Relaxed structures from a DFT study of W(NtBu)2(NMe2)2 adsorbed on α-cristobalite SiO2(101) with 2.4 OSiMe3 and 2.4 OH per nm²

They can include metastable forms and reference structures, such as a clean host or a free molecule. Learned potentials proposed many of the starting structures, and made any amorphous part.

A slab (C24H78N4O64Si36W), relaxed in r2SCAN+rVV10 with the first 40 atoms held:
207
Lattice="12.8567 0 0 -2.0524 12.6918 0 0 0 36" pbc="T T F"
H 7.08 2.814 5
H 3.353 5.987 5
H -0.375 9.16 5
H 8.755 12.333 5
H 1.73 0.184 5.474
H 10.859 3.357 5.474
H 7.132 6.53 5.474
H 3.405 9.703 5.474
O 5.86 1.102 6.332
O 2.133 4.275 6.332
O 11.262 7.448 6.332
O 7.535 10.621 6.332
Si 6.589 2.542 6.355
Si 2.862 5.715 6.355
Si -0.866 8.888 6.355
Si 8.264 12.061 6.355
Si 2.254 0.294 6.843
O 9.267 0.518 6.773
Si 11.383 3.467 6.843
O 5.539 3.691 6.773
Si 7.656 6.64 6.843
O 1.812 6.864 6.773
Si 3.929 9.813 6.843
O 10.941 10.037 6.773
O 0 2.816 6.898
O 9.129 5.989 6.898
O 5.402 9.162 6.898
O 1.675 12.335 6.898
Si 5.232 0.017 7.345
O 2.383 1.84 7.29
Si 1.505 3.19 7.345
O 11.512 5.013 7.29
Si 10.634 6.363 7.345
O 7.785 8.186 7.29
Si 6.907 9.536 7.345
O 4.058 11.358 7.29
O 7.806 2.577 7.414
O 4.078 5.75 7.414
O 0.351 8.923 7.414
O 9.48 12.096 7.414
Si 9.104 1.722 7.835
Si 5.376 4.892 7.844
Si 1.65 8.071 7.832
O 10.41 2.671 7.866
O 6.682 5.842 7.865
O 2.958 9.016 7.864
Si 10.778 11.235 7.855
O -0.773 12.189 7.864
O 5.283 0.624 8.843
O 10.676 6.987 8.837
O 6.955 10.147 8.846
O 1.505 3.796 8.858
O 8.887 1.114 9.307
O 5.167 4.289 9.325
O 1.427 7.483 9.309
O 10.592 10.648 9.35
O 9.67 5.015 10.224
O 5.969 8.155 10.225
O 2.165 11.344 10.208
Si 4.867 0.129 10.323
O 0.532 1.834 10.284
Si 10.298 6.503 10.331
Si 6.556 9.657 10.333
Si 1.155 3.322 10.368
O 11.111 0.572 10.649
O 3.681 6.95 10.588
O 7.396 3.764 10.652
Si 2.173 7.493 10.735
Si 9.601 1.123 10.75
Si 5.879 4.291 10.775
O -0.091 10.103 10.767
Si -1.604 10.66 10.83
O 3.754 1.127 10.931
O 5.416 10.626 10.948
O 9.193 7.494 10.967
O 0.052 4.276 11.083
Si 8.877 4.032 11.241
Si 5.138 7.2 11.237
O 6.143 0.153 11.307
Si 12.565 0.87 11.294
O 2.477 3.374 11.293
O 11.606 6.531 11.272
O 7.824 9.709 11.325
Si 1.414 10.391 11.287
O 9.655 2.622 11.364
O 5.902 5.787 11.401
O 2.201 8.979 11.381
O -1.559 12.16 11.443
O 8.749 0.154 11.706
O 5.061 3.301 11.746
O 1.367 6.489 11.688
Si 3.686 2.457 11.85
O 10.385 9.712 11.803
Si 5.342 11.975 11.843
Si -0.018 5.684 11.884
Si 9.044 8.817 11.897
O 8.859 4.648 12.739
O 5.051 7.837 12.725
O 12.465 1.517 12.78
H 4.688 8.722 12.831
O 1.471 11.046 12.771
H 12.088 2.398 12.866
H 8.475 5.52 12.865
H 0.012 8.467 12.904
H 1.129 11.938 12.892
O 3.451 1.999 13.37
O 8.763 8.353 13.401
O 5.181 11.597 13.398
O -0.188 5.496 13.479
H 8.098 2.037 13.776
H 11.378 8.335 13.81
C -0.394 8.302 13.902
H 10.155 0.053 13.967
H 6.395 1.658 14.033
H 2.613 6.924 13.981
H 4.28 4.917 14.101
C 7.396 1.556 14.461
H -0.074 9.147 14.514
H -1.708 11.088 14.536
H -0.636 12.495 14.47
H 1.236 3.792 14.553
H 5.605 3.868 14.604
Si 0.205 6.689 14.601
H 7.86 11.137 14.637
Si 5.769 12.447 14.717
C 4.585 4.177 14.844
H 6.331 9.49 14.817
C 7.614 12.192 14.772
H 12.567 0.018 14.879
Si 3.447 2.698 14.885
H 7.67 5.689 14.924
H 9.432 5.8 14.942
C 2.04 6.778 14.898
H 5.928 7.795 15.039
Si 8.378 8.074 14.988
C -1.486 12.053 15.012
H 1.095 2.218 15.347
H 10.389 2.163 15.259
C 1.691 3.134 15.296
C 8.517 6.248 15.332
C 6.623 8.579 15.34
H 7.418 2.118 15.398
H 2.419 5.886 15.396
H 11.807 3.172 15.582
H 2.245 7.632 15.552
H 4.821 0.786 15.662
H 8.063 12.521 15.713
H 4.605 4.677 15.817
H 10.608 8.751 15.842
C 10.807 2.913 15.932
H 10.18 3.805 15.881
H 0.769 11.227 15.921
H 9.47 10.087 15.99
H 3.873 11.524 16.011
C 4.049 1.421 16.096
H 11.159 6.204 16.148
C 9.572 9.004 16.07
C -0.614 6.28 16.215
C 4.921 11.747 16.223
H 1.625 3.621 16.273
H 3.223 0.786 16.429
H 8.505 6.091 16.416
H 6.503 8.752 16.413
N -1.168 11.9 16.418
H -0.315 9.965 16.529
H -0.235 5.336 16.608
H 5.394 10.822 16.555
C -0.033 11.02 16.643
H -0.377 7.059 16.946
H 4.476 1.898 16.983
H 9.397 8.74 17.117
H 4.948 12.456 17.054
H 8.965 1.324 17.205
N 11.616 1.151 17.39
C 10.858 2.375 17.367
H 0.366 11.157 17.649
H 8.823 2.972 17.836
C 9.435 2.066 17.851
H 7.802 11.723 17.897
H -0.324 3.583 17.998
W 10.707 12.622 17.96
C 11.503 3.397 18.305
H 10.955 4.342 18.291
H 7.953 10.031 18.397
H 2.578 2.605 18.62
C 8.186 11.068 18.676
H 9.457 1.672 18.869
N 9.614 11.251 18.85
H 3.781 0.396 19.04
N 1.113 0.442 19.142
H 11.517 3.008 19.325
C 2.199 2.557 19.642
H 9.985 9.314 19.596
H 7.647 11.284 19.61
H 1.252 3.095 19.685
C 10.14 10.366 19.872
C 3.348 0.365 20.041
H -1.65 10.53 20.013
C 1.999 1.097 20.059
H 2.913 3.052 20.305
H 1.162 12.011 20.326
H 4.05 0.828 20.739
H 9.634 10.533 20.834
C 1.39 1.036 21.465
H 0.424 1.544 21.477
H -0.817 12.69 21.766
H 2.049 1.516 22.193

A slab (C24H78N4O64Si36W), relaxed in r2SCAN+rVV10 with the first 40 atoms held:
207
Lattice="12.8567 0 0 -2.0524 12.6918 0 0 0 36" pbc="T T F"
H 7.08 2.814 5
H 3.353 5.987 5
H -0.375 9.16 5
H 8.755 12.333 5
H 1.73 0.184 5.474
H 10.859 3.357 5.474
H 7.132 6.53 5.474
H 3.405 9.703 5.474
O 5.86 1.102 6.332
O 2.133 4.275 6.332
O 11.262 7.448 6.332
O 7.535 10.621 6.332
Si 6.589 2.542 6.355
Si 2.862 5.715 6.355
Si -0.866 8.888 6.355
Si 8.264 12.061 6.355
Si 2.254 0.294 6.843
O 9.267 0.518 6.773
Si 11.383 3.467 6.843
O 5.539 3.691 6.773
Si 7.656 6.64 6.843
O 1.812 6.864 6.773
Si 3.929 9.813 6.843
O 10.941 10.037 6.773
O 0 2.816 6.898
O 9.129 5.989 6.898
O 5.402 9.162 6.898
O 1.675 12.335 6.898
Si 5.232 0.017 7.345
O 2.383 1.84 7.29
Si 1.505 3.19 7.345
O 11.512 5.013 7.29
Si 10.634 6.363 7.345
O 7.785 8.186 7.29
Si 6.907 9.536 7.345
O 4.058 11.358 7.29
O 7.806 2.577 7.414
O 4.078 5.75 7.414
O 0.351 8.923 7.414
O 9.48 12.096 7.414
Si 9.104 1.724 7.832
Si 5.376 4.892 7.845
Si 1.647 8.066 7.843
O 10.411 2.671 7.865
O 6.682 5.844 7.865
O 2.956 9.013 7.866
Si 10.777 11.235 7.853
O -0.773 12.188 7.865
O 5.265 0.638 8.834
O 1.56 3.804 8.843
O 10.68 6.987 8.839
O 6.916 10.153 8.849
O 8.878 1.127 9.306
O 5.18 4.292 9.33
O 1.419 7.482 9.329
O 10.581 10.638 9.342
O 0.528 1.855 10.245
O 9.623 5.044 10.213
O 5.879 8.204 10.238
O 2.155 11.376 10.234
Si 4.853 0.166 10.32
Si 1.152 3.342 10.336
Si 10.264 6.525 10.33
Si 6.51 9.691 10.345
O 11.116 0.586 10.61
Si 9.614 1.151 10.737
O 7.378 3.768 10.729
O 3.62 6.924 10.664
Si 5.862 4.314 10.794
Si 2.119 7.502 10.782
O -0.102 10.097 10.758
Si -1.613 10.662 10.82
O 3.743 1.17 10.921
O 0.037 4.347 10.931
O 9.16 7.535 10.938
O 5.404 10.677 11.001
O 6.148 0.224 11.275
Si 12.571 0.881 11.254
O 9.681 2.654 11.341
O 2.425 3.393 11.328
Si 8.879 4.054 11.258
O 11.546 6.549 11.311
Si 5.094 7.218 11.255
O 7.793 9.732 11.317
Si 1.393 10.407 11.292
O 5.901 5.824 11.388
O 2.192 9.003 11.394
O -1.552 12.172 11.403
O 8.766 0.196 11.706
O 5.01 3.358 11.768
O 1.277 6.558 11.777
O 10.368 9.731 11.804
Si 3.654 2.484 11.862
Si -0.072 5.668 11.861
Si 9.018 8.845 11.884
Si 5.335 12.057 11.852
O 12.471 1.527 12.737
O 5.043 7.854 12.748
H 12.104 2.413 12.824
O 8.92 4.678 12.755
O 1.415 11.057 12.778
H 8.368 5.443 12.944
H 4.537 8.664 12.867
H 1.083 11.954 12.891
H 7.649 2.233 13.317
O 3.422 1.995 13.377
O -0.284 5.208 13.385
O 8.746 8.39 13.394
O 5.144 11.801 13.429
H 3.169 5.039 13.824
H 6.652 6.233 13.809
H -0.122 8.18 13.783
H 10.991 7.923 13.855
H 6.043 1.891 13.958
C 7.108 1.866 14.192
H 7.954 12.025 14.227
H 4.783 4.512 14.318
H 6.132 9.744 14.27
H 9.965 1.083 14.351
C -0.935 7.784 14.401
H 2.38 8.406 14.361
H 3.687 9.59 14.533
Si 7.687 0.153 14.648
H 0.708 3.224 14.574
C 3.729 4.519 14.609
C 9.557 0.163 14.776
Si 3.134 2.767 14.831
Si -0.57 6.01 14.823
C 7.146 6.429 14.763
Si 7.948 8.111 14.821
H 1.015 1.552 15.031
H 7.301 2.576 15.002
H 10.014 5.036 15.049
H 7.833 5.613 14.998
C 3.152 8.779 15.052
C 6.691 9.431 15.149
C 1.324 2.585 15.208
H 3.852 7.971 15.262
H -0.98 8.396 15.303
H 1.796 6.441 15.417
H 0.739 9.921 15.402
H 2.021 11.13 15.414
H 3.638 5.111 15.521
H 6.355 6.406 15.517
C 10.93 5.033 15.641
H 7.179 10.311 15.57
H 11.263 3.994 15.72
H 9.893 0.099 15.814
C 0.927 6.014 15.918
H 5.975 9.065 15.891
C 1.572 10.316 15.997
H 5.155 1.995 16.09
H 3.745 12.299 16.147
H 3.818 0.845 16.228
C 4.074 1.907 16.187
H 9.884 7.394 16.24
C 9.144 8.19 16.243
C 4.832 12.258 16.216
H 1.112 2.825 16.252
H 1.193 5.023 16.281
H 9.671 9.148 16.265
N 2.558 9.281 16.27
H 5.107 11.232 16.461
H 10.705 5.382 16.651
H 0.727 6.645 16.79
H 1.173 10.727 16.925
H 7.185 0.207 17.051
H 3.788 2.348 17.147
H 5.331 5.279 17.101
H 8.572 8.109 17.174
H 2.949 4.801 17.712
H -0.966 8.056 17.848
C 5.555 5.539 18.136
H 6.34 6.298 18.141
W 2.914 8.777 18.133
N 3.882 7.295 18.217
H -1.017 9.758 18.322
H 5.932 4.645 18.639
C -1.037 8.734 18.7
H 5.844 9.21 18.732
H 5.91 10.983 18.75
C 3.188 5.013 18.755
C 4.299 6.061 18.842
N 1.36 8.745 18.972
N 3.992 10.148 19.036
H 3.5 4.083 19.238
H 2.285 5.378 19.245
H 10.861 8.564 19.196
C 5.432 10.102 19.201
H 3.81 12.244 19.183
H 0.15 6.356 19.332
H 2.338 11.33 19.559
C 0.131 8.495 19.666
C 3.423 11.331 19.654
C 0.089 7.05 20.172
C 4.62 6.353 20.314
H 5.701 10.093 20.268
H 5.406 7.106 20.388
H 0.048 10.497 20.495
H -0.84 6.858 20.715
H 3.676 11.373 20.723
H 4.954 5.447 20.824
H 3.731 6.736 20.819
H 0.93 6.859 20.84
C 0.034 9.465 20.849
H -0.892 9.302 21.405
H 0.879 9.321 21.525

A slab (C24H78N4O64Si36W), relaxed in r2SCAN+rVV10 with the first 40 atoms held:
207
Lattice="12.8567 0 0 -2.0524 12.6918 0 0 0 36" pbc="T T F"
H 7.08 2.814 5
H 3.353 5.987 5
H -0.375 9.16 5
H 8.755 12.333 5
H 1.73 0.184 5.474
H 10.859 3.357 5.474
H 7.132 6.53 5.474
H 3.405 9.703 5.474
O 5.86 1.102 6.332
O 2.133 4.275 6.332
O 11.262 7.448 6.332
O 7.535 10.621 6.332
Si 6.589 2.542 6.355
Si 2.862 5.715 6.355
Si -0.866 8.888 6.355
Si 8.264 12.061 6.355
Si 2.254 0.294 6.843
O 9.267 0.518 6.773
Si 11.383 3.467 6.843
O 5.539 3.691 6.773
Si 7.656 6.64 6.843
O 1.812 6.864 6.773
Si 3.929 9.813 6.843
O 10.941 10.037 6.773
O 0 2.816 6.898
O 9.129 5.989 6.898
O 5.402 9.162 6.898
O 1.675 12.335 6.898
Si 5.232 0.017 7.345
O 2.383 1.84 7.29
Si 1.505 3.19 7.345
O 11.512 5.013 7.29
Si 10.634 6.363 7.345
O 7.785 8.186 7.29
Si 6.907 9.536 7.345
O 4.058 11.358 7.29
O 7.806 2.577 7.414
O 4.078 5.75 7.414
O 0.351 8.923 7.414
O 9.48 12.096 7.414
Si 9.104 1.723 7.833
Si 5.377 4.892 7.846
Si 1.647 8.066 7.843
O 10.411 2.671 7.865
O 6.682 5.846 7.865
O 2.957 9.013 7.866
Si 10.777 11.235 7.852
O -0.774 12.188 7.866
O 5.268 0.656 8.827
O 1.556 3.797 8.849
O 10.682 6.998 8.832
O 6.912 10.138 8.856
O 8.885 1.121 9.307
O 5.188 4.298 9.333
O 1.427 7.478 9.328
O 10.572 10.638 9.338
O 9.645 5.041 10.201
O 2.174 11.369 10.179
Si 4.86 0.162 10.306
O 0.528 1.856 10.268
Si 1.161 3.34 10.348
Si 10.274 6.527 10.321
O 5.899 8.198 10.296
Si 6.525 9.687 10.362
O 11.121 0.576 10.621
Si 9.621 1.148 10.739
O 7.395 3.781 10.724
O 3.631 6.929 10.668
O -0.091 10.098 10.713
Si 5.874 4.308 10.796
Si 2.131 7.508 10.78
Si -1.604 10.655 10.807
O 3.74 1.143 10.932
O 9.163 7.526 10.931
O 0.057 4.35 10.958
O 5.424 10.677 11.02
Si 1.403 10.416 11.243
O 6.155 0.218 11.26
Si 12.575 0.87 11.268
O 9.696 2.654 11.333
O 2.445 3.38 11.329
Si 8.899 4.056 11.25
O 11.562 6.564 11.289
Si 5.094 7.207 11.293
O 7.821 9.74 11.318
O 5.891 5.807 11.419
O 2.201 9.014 11.379
O -1.542 12.161 11.401
O 8.768 0.206 11.719
O 5.035 3.323 11.751
O 1.289 6.571 11.781
O 10.397 9.711 11.797
Si 3.67 2.465 11.863
Si -0.064 5.687 11.863
Si 9.038 8.837 11.879
Si 5.339 12.063 11.858
O 8.953 4.679 12.747
O 1.418 11.101 12.711
O 12.476 1.494 12.761
O 5.013 7.813 12.799
H 1.063 11.991 12.807
H 12.112 2.379 12.863
H 8.432 5.467 12.928
H 4.576 8.662 12.921
O 3.452 1.995 13.387
H 7.693 2.231 13.412
O -0.302 5.269 13.393
O 8.768 8.372 13.386
O 5.127 11.808 13.43
H -0.118 8.306 13.685
H 3.487 5.073 13.793
H 6.054 1.9 13.973
H 6.683 6.17 13.985
H 11.022 8.012 13.955
H 6.325 9.828 14.084
H 9.954 0.912 14.31
C 7.108 1.855 14.254
H 5.019 4.378 14.329
C -0.846 7.898 14.394
H 2.068 8.9 14.404
H 0.818 3.397 14.48
H 7.889 11.86 14.519
C 3.965 4.502 14.594
Si 7.638 0.121 14.692
H 3.317 10.111 14.715
Si 3.209 2.816 14.826
Si -0.401 6.143 14.815
Si 7.976 8.119 14.822
C 9.5 0.099 14.88
H 8.087 5.618 14.938
C 7.311 6.38 14.855
H 1.026 1.739 15.038
H 2.028 6.496 14.965
C 6.6 9.35 15.023
H 7.272 2.545 15.087
H 0.287 10.546 15.057
C 1.383 2.764 15.165
C 2.703 9.331 15.188
H 10.237 5.183 15.331
H -0.797 8.515 15.294
H 1.58 11.724 15.264
H 5.702 8.873 15.422
H 3.919 5.104 15.503
H 3.353 8.548 15.577
C 1.244 6.214 15.67
H 6.665 6.266 15.729
H 6.897 10.136 15.719
C 11.201 5.231 15.841
C 1.009 10.94 15.78
H 9.793 0.223 15.926
H 11.541 4.203 15.994
H 5.146 1.924 16.135
H 3.632 12.238 16.107
C 4.064 1.965 16.241
H 1.158 3.075 16.188
H 1.537 5.283 16.153
C 9.17 8.369 16.228
H 9.638 9.355 16.179
C 4.717 12.19 16.212
H 9.958 7.619 16.256
N 1.897 9.893 16.258
H 3.696 0.951 16.404
H 1.195 6.996 16.433
H 4.971 11.153 16.432
H 0.468 11.389 16.613
H 11.053 5.681 16.825
H 7.041 0.099 17.084
H 3.843 2.536 17.149
H 8.615 8.312 17.17
H 5.631 7.47 17.322
H 5.942 9.852 18.075
W 2.027 9.456 18.167
H 11.423 7.987 18.294
H 4.81 6.299 18.362
C 5.463 7.174 18.358
N 3.563 8.645 18.486
H -0.869 9.647 18.525
H 4.996 0.604 18.649
H 0.139 6.13 18.588
H 2.466 0.551 18.73
N 0.627 8.178 18.699
H 6.421 6.898 18.804
C -0.745 8.62 18.869
H 1.833 6.487 18.973
C 0.807 6.809 19.138
C 4.812 8.33 19.126
C 5.733 9.553 19.103
N 1.728 10.951 19.06
H 6.68 9.331 19.601
H 5.256 10.391 19.613
C 5.023 0.246 19.679
C 2.518 0.188 19.758
H 3.887 12.362 19.818
H -1.049 8.575 19.925
C 1.747 12.061 19.967
H -0.413 12.261 19.95
H 0.571 6.704 20.208
H 2.493 1.048 20.432
H 5.046 1.108 20.351
H 3.865 7.052 20.6
C 4.537 7.911 20.575
H 5.467 7.641 21.081
H 4.065 8.731 21.117
C 1.804 11.539 21.406
H 0.95 10.89 21.606
H 2.717 10.959 21.556
H 1.793 12.365 22.121

A slab (C24H78N4O64Si36W), relaxed in r2SCAN+rVV10 with the first 40 atoms held:
207
Lattice="12.8567 0 0 -2.0524 12.6918 0 0 0 36" pbc="T T F"
H 7.08 2.814 5
H 3.353 5.987 5
H -0.375 9.16 5
H 8.755 12.333 5
H 1.73 0.184 5.474
H 10.859 3.357 5.474
H 7.132 6.53 5.474
H 3.405 9.703 5.474
O 5.86 1.102 6.332
O 2.133 4.275 6.332
O 11.262 7.448 6.332
O 7.535 10.621 6.332
Si 6.589 2.542 6.355
Si 2.862 5.715 6.355
Si -0.866 8.888 6.355
Si 8.264 12.061 6.355
Si 2.254 0.294 6.843
O 9.267 0.518 6.773
Si 11.383 3.467 6.843
O 5.539 3.691 6.773
Si 7.656 6.64 6.843
O 1.812 6.864 6.773
Si 3.929 9.813 6.843
O 10.941 10.037 6.773
O 0 2.816 6.898
O 9.129 5.989 6.898
O 5.402 9.162 6.898
O 1.675 12.335 6.898
Si 5.232 0.017 7.345
O 2.383 1.84 7.29
Si 1.505 3.19 7.345
O 11.512 5.013 7.29
Si 10.634 6.363 7.345
O 7.785 8.186 7.29
Si 6.907 9.536 7.345
O 4.058 11.358 7.29
O 7.806 2.577 7.414
O 4.078 5.75 7.414
O 0.351 8.923 7.414
O 9.48 12.096 7.414
Si 9.103 1.722 7.834
Si 5.373 4.89 7.846
Si 1.652 8.062 7.849
Si 10.779 11.242 7.835
O 10.411 2.67 7.864
O 6.681 5.841 7.867
O 2.952 9.021 7.864
O -0.772 12.191 7.864
O 5.266 0.641 8.838
O 1.567 3.8 8.847
O 10.671 7.007 8.83
O 6.899 10.129 8.865
O 8.896 1.119 9.31
O 5.146 4.285 9.325
O 1.497 7.44 9.33
O 10.567 10.642 9.312
O 9.627 4.997 10.113
O 0.644 1.772 10.213
Si 4.959 0.149 10.345
Si 1.209 3.281 10.333
Si 10.281 6.464 10.299
O 2.334 11.33 10.276
O 5.937 8.209 10.358
Si 6.588 9.686 10.398
O 11.178 0.623 10.547
O 7.374 3.699 10.604
O 0.001 10.158 10.555
Si 9.671 1.161 10.721
Si -1.528 10.63 10.731
Si 5.875 4.282 10.766
O 3.689 6.907 10.784
Si 2.17 7.443 10.802
O 3.834 1.099 11.018
O 0.063 4.217 10.982
O 9.178 7.415 11
O 5.548 10.685 11.133
O 6.295 0.249 11.236
Si 12.632 0.841 11.214
Si 8.854 4.034 11.165
O 11.587 6.454 11.239
Si 1.452 10.371 11.242
O 9.695 2.665 11.326
O 2.485 3.336 11.315
O 7.958 9.717 11.259
O 5.968 5.778 11.379
Si 5.175 7.199 11.37
O 2.164 8.939 11.412
O -1.544 12.107 11.402
O 8.898 0.197 11.741
O 1.31 6.449 11.739
O 10.561 9.577 11.673
O 5.043 3.342 11.778
Si -0.05 5.584 11.843
Si 9.153 8.8 11.84
Si 3.701 2.451 11.906
Si 5.445 12.098 11.913
O 8.798 4.724 12.629
O 12.528 1.5 12.693
H 8.422 5.608 12.683
O 1.339 10.998 12.733
H 12.23 2.414 12.76
O 5.197 7.882 12.826
H 1.001 11.895 12.81
H 7.524 2.316 13.043
H -0.903 8.184 13.258
O 3.448 2.046 13.433
O -0.332 5.196 13.379
H 3.995 5.401 13.373
O 8.957 8.46 13.401
H 9.377 11.602 13.525
O 5.207 11.993 13.505
H 4.998 7.423 13.672
H 5.961 2.158 13.823
C 7.034 2.108 13.996
H 6.242 5.454 14.034
H 0.665 7.997 14.048
H 6.482 9.951 13.99
H 10.024 0.786 14.137
H 10.805 10.733 14.085
C -0.415 7.895 14.191
H 2.744 6.231 14.306
C 3.635 5.604 14.389
C 9.784 11.018 14.353
H 9.551 6.364 14.504
Si 7.602 0.469 14.654
H 7.314 2.918 14.674
H 1.159 3.496 14.748
Si -0.814 6.136 14.677
Si 8.796 9.48 14.715
H 2.411 9.708 14.746
H -0.102 12.184 14.669
H 0.472 1.874 14.837
H 3.343 4.645 14.826
H 10.066 4.705 14.807
H -0.709 8.625 14.945
C 6.971 9.706 14.933
C 9.418 0.631 15.03
Si 2.92 1.758 14.978
H 1.621 12.051 15.046
C 5.968 5.618 15.083
C 10.261 5.751 15.054
H 4.091 9.271 15.064
C 1.252 2.524 15.234
N 4.672 6.296 15.166
H 9.838 11.678 15.221
H 6.542 8.767 15.295
C 0.712 12.615 15.258
C 3.142 9.526 15.543
H 5.953 4.638 15.572
H 6.736 6.23 15.559
H 7.768 12.468 15.572
H 9.543 1.512 15.669
H 6.712 10.476 15.659
H 5.187 2.317 15.866
H 1.195 5.664 16.147
H 10.079 5.888 16.122
H 3.281 10.455 16.103
H 3.601 12.639 16.126
C 6.736 0.013 16.237
C 4.159 2.444 16.201
C 0.107 5.627 16.201
H 10.527 8.384 16.159
H 1.07 2.666 16.302
C 9.489 8.695 16.255
H 0.458 12.452 16.31
H 4 3.502 16.416
N 2.678 8.454 16.418
H -0.188 4.614 16.478
H 0.706 9.167 16.471
H 8.901 7.827 16.554
H 5.046 11.749 16.62
W 4.005 7.105 16.888
H 6.946 0.775 16.993
H -0.202 6.286 17.019
H 4.057 1.903 17.147
H 9.438 9.425 17.068
C 1.494 8.84 17.159
H 7.312 9.645 17.627
N 5.375 7.803 17.76
H 1.131 8.003 17.751
H 1.71 9.682 17.832
N 3.143 5.944 17.902
H 2.388 3.352 18.026
H 7.94 7.234 18.305
H 5.871 10.389 18.331
H 0.988 4.364 18.404
C 6.694 9.697 18.519
C 1.945 4.001 18.778
H 4.678 3.984 18.898
C 6.143 8.311 18.87
C 2.879 5.173 19.096
C 7.293 7.345 19.175
H 7.297 10.089 19.343
H 6.903 6.361 19.437
C 4.201 4.625 19.642
H 1.766 3.413 19.682
H 1.243 6.437 19.736
H 4.885 5.44 19.877
H 4.379 9.069 19.876
H 7.896 7.716 20.008
C 2.196 6.077 20.128
C 5.245 8.444 20.105
H 2.818 6.941 20.362
H 4.891 7.468 20.432
H 4.027 4.039 20.548
H 5.799 8.903 20.928
H 2 5.524 21.05

A slab (C12H48O64Si36), relaxed in r2SCAN+rVV10 with the first 40 atoms held:
160
Lattice="12.8567 0 0 -2.0524 12.6918 0 0 0 29" pbc="T T F"
H 7.08 2.814 5
H 3.353 5.987 5
H -0.375 9.16 5
H 8.755 12.333 5
H 1.73 0.184 5.474
H 10.859 3.357 5.474
H 7.132 6.53 5.474
H 3.405 9.703 5.474
O 5.86 1.102 6.332
O 2.133 4.275 6.332
O 11.262 7.448 6.332
O 7.535 10.621 6.332
Si 6.589 2.542 6.355
Si 2.862 5.715 6.355
Si -0.866 8.888 6.355
Si 8.264 12.061 6.355
Si 2.254 0.294 6.843
O 9.267 0.518 6.773
Si 11.383 3.467 6.843
O 5.539 3.691 6.773
Si 7.656 6.64 6.843
O 1.812 6.864 6.773
Si 3.929 9.813 6.843
O 10.941 10.037 6.773
O 0 2.816 6.898
O 9.129 5.989 6.898
O 5.402 9.162 6.898
O 1.675 12.335 6.898
Si 5.232 0.017 7.345
O 2.383 1.84 7.29
Si 1.505 3.19 7.345
O 11.512 5.013 7.29
Si 10.634 6.363 7.345
O 7.785 8.186 7.29
Si 6.907 9.536 7.345
O 4.058 11.358 7.29
O 7.806 2.577 7.414
O 4.078 5.75 7.414
O 0.351 8.923 7.414
O 9.48 12.096 7.414
Si 9.104 1.722 7.835
Si 5.377 4.891 7.847
Si 1.649 8.069 7.839
O 10.41 2.671 7.866
O 6.681 5.845 7.866
O 2.957 9.016 7.865
Si 10.778 11.235 7.854
O -0.774 12.19 7.865
O 5.281 0.635 8.836
O 10.676 7 8.828
O 6.935 10.15 8.847
O 1.521 3.801 8.851
O 8.881 1.122 9.309
O 5.18 4.295 9.333
O 1.431 7.486 9.324
O 10.587 10.64 9.344
O 9.609 5.067 10.217
O 2.123 11.405 10.235
Si 4.841 0.185 10.321
O 0.489 1.886 10.3
Si 10.25 6.55 10.317
O 5.879 8.223 10.262
Si 6.51 9.709 10.342
Si 1.123 3.37 10.359
O 11.095 0.575 10.651
O 7.375 3.765 10.73
O 3.634 6.935 10.671
Si 9.599 1.161 10.75
Si 5.863 4.322 10.798
Si 2.138 7.526 10.772
O -0.109 10.097 10.786
Si -1.618 10.668 10.828
O 3.733 1.214 10.884
O 9.139 7.565 10.899
O 5.401 10.72 10.945
O 0.023 4.376 10.989
O 6.112 0.231 11.311
Si 12.55 0.881 11.292
O 9.686 2.671 11.33
O 2.417 3.429 11.324
Si 8.874 4.065 11.258
O 11.535 6.597 11.287
Si 5.104 7.225 11.275
O 7.775 9.756 11.341
Si 1.391 10.423 11.301
O 5.913 5.831 11.39
O 2.21 9.029 11.373
O -1.553 12.18 11.405
O 8.727 0.241 11.736
Si 3.64 2.509 11.847
O 5.001 3.38 11.78
O 1.281 6.594 11.76
O 10.349 9.746 11.808
Si 5.318 12.062 11.849
Si -0.083 5.736 11.866
Si 9.003 8.852 11.876
O 12.447 1.485 12.794
O 8.911 4.673 12.76
O 5.048 7.83 12.78
O 1.43 11.062 12.792
H 12.069 2.362 12.908
H 8.451 5.501 12.927
H 4.666 8.704 12.906
H 1.081 11.95 12.92
O 3.394 1.994 13.349
O -0.304 5.409 13.425
O 8.733 8.337 13.366
H 0.02 8.496 13.434
O 5.143 11.694 13.404
H 7.67 2.14 13.632
H 11.186 8.213 13.846
H 5.983 1.738 13.954
H 3.877 4.965 14.158
C -0.651 8.145 14.223
H 9.898 0.346 14.275
H 6.402 9.875 14.333
C 6.994 1.691 14.364
H 0.934 3.622 14.402
H 6.872 6.049 14.408
H 2.267 6.819 14.53
H 5.252 3.993 14.68
Si -0.165 6.428 14.745
Si 5.457 12.634 14.752
Si 3.189 2.674 14.858
C 4.209 4.234 14.899
Si 8.1 8.136 14.884
H 0.848 1.983 15.047
C 1.372 2.938 15.13
H 8.476 5.641 15.056
C 7.647 6.345 15.123
H -0.553 8.847 15.055
C 6.554 9.142 15.125
C 7.283 12.647 15.127
H 5.674 8.498 15.155
H 7.029 2.32 15.258
C 1.596 6.518 15.337
H 7.683 11.663 15.372
H 1.958 5.578 15.749
H 10.558 5.648 15.734
H 3.413 11.781 15.83
H 4.175 4.719 15.877
H 9.678 9.723 15.932
H 3.339 0.477 15.982
H 9.531 0.615 15.977
H 4.867 1.349 16.127
C 3.785 1.462 16.133
H 1.187 3.339 16.13
C 11.6 5.683 16.054
H 7.205 6.232 16.118
H 1.667 7.277 16.122
H 10.261 8.072 16.134
C 9.368 8.693 16.128
H 6.613 9.681 16.073
C 4.459 11.88 16.128
H 11.916 4.656 16.255
H 4.826 10.884 16.373
H 11.65 6.239 16.993
H 4.495 12.486 17.036
H 3.491 1.804 17.129
H 8.93 8.663 17.13
